Computed properties of Ta2InSe2S2 (Cm)

Ta2InSe2S2 was modelled from Ta2InSe2S2 (Imm2; itself a constructed crystal) by rearranging the S and Se atoms into a pattern of space group Cm.

Method
Structure relaxed by r2SCAN in the program VASP. Relaxed separately: PBEsol (GPAW) and the machine-learned potential PET-OMat-S.

Computing times, on virtual CPUs of a shared Intel Xeon server
Method | k-points | One run
r2SCAN (VASP) | 6×6×6 | not given
r2SCAN (GPAW) | 6×6×6 | 15 min on 8 CPUs
PBEsol (GPAW) | 6×6×6 | 4.4 min on 8 CPUs
PET-OMat-S | n/a | under 1 s on 1 CPU
One run is the wall time to compute the 14-atom cell from scratch, at fixed geometry with those k-points, plus any analysis of its bands, orbitals and charges, which differs between methods.

The formation energy's elemental references include the S8 molecule. The density of states is a broadened average over interpolated bands, and can be 20% or more from the value at the Fermi level itself.

Structure
The crystal is monoclinic (Cm). Its primitive cell in POSCAR format:
Ta2InSe2S2
1.0
3.4227 0 -5.9137
3.4104 0 5.9065
1.7052 -8.1204 2.9533
S Se In Ta
4 4 2 4
Direct
0.1757 0.1629 0.3158
0.1757 0.4787 0.6842
0.6776 0.4809 0.6812
0.6776 0.1621 0.3188
0.676 0.6759 0.2912
0.676 0.967 0.7088
0.1759 0.9626 0.7134
0.1759 0.6761 0.2866
0.026 0.0223 0
0.5419 0.4467 0
0.0147 0.239 0.5007
0.504 0.736 0.4983
0.504 0.2343 0.5017
0.0147 0.7397 0.4993

Properties
Method | Formation energy (eV/atom) | Volume per atom (Å³) | Bulk modulus (GPa) | Density of states within 0.4 eV of E_F (states/eV per atom)
r2SCAN | −0.970 | 23.42 | n/a | 0.39
PBEsol | −0.907 | 22.41 | n/a | 0.43
PET-OMat-S | −0.858 | 23.73 | 40 | n/a

It has no band gap in r2SCAN, and the states at the Fermi level are mainly Ta d.

Stability
At 0 K, PET-OMat-S finds no imaginary vibration in a supercell of 56 atoms. In r2SCAN another ordering, of space group Imm2, lies 5 meV/atom lower.